Relaxed structures: Fm-3m YSb(100) on Fm-3m LaSe(100)

1 cell of YSb(100) on 1 of LaSe(100), with [01-1] along [011]; the film is strained by −1.8% and −1.8% in the plane and +0.6% along its normal. The learned potential PET-MAD placed the film on the substrate, for up to three pairs of terminations. DFT then relaxed up to 6 Å on each side of the interface, with the rest of the substrate held and the rest of the film rigid, and the same atoms of each slab alone.

The interface (4 La, 4 Sb, 4 Se and 4 Y atoms), relaxed in r2SCAN+rVV10:
16
Lattice="4.3016 0 0 0 4.3016 0 0 0 35.84" pbc="T T F"
Se 4.301 0.008 7.047
La 2.149 2.159 7.341
La 4.301 0.003 10.198
Se 2.15 2.154 10.242
La 2.149 2.15 13.21
Se 4.3 4.301 13.234
La 4.3 4.298 16.231
Se 2.149 2.147 16.348
Y 2.149 2.147 19.38
Sb 4.3 4.297 19.385
Sb 2.15 2.144 22.483
Y 4.301 4.295 22.483
Sb 4.301 4.295 25.549
Y 2.151 2.144 25.635
Y 4.299 4.297 28.547
Sb 2.149 2.146 28.822

The strained slab of Fm-3m YSb(100) alone (4 Sb and 4 Y atoms), relaxed in r2SCAN+rVV10:
8
Lattice="4.3016 0 0 0 4.3016 0 0 0 23.04" pbc="T T F"
Sb 0 4.288 6.733
Y 2.151 2.137 6.98
Y 0.001 4.288 9.911
Sb 2.152 2.137 10.007
Sb 0.001 4.285 13.025
Y 2.153 2.134 13.112
Y 4.3 4.287 16.024
Sb 2.15 2.136 16.299
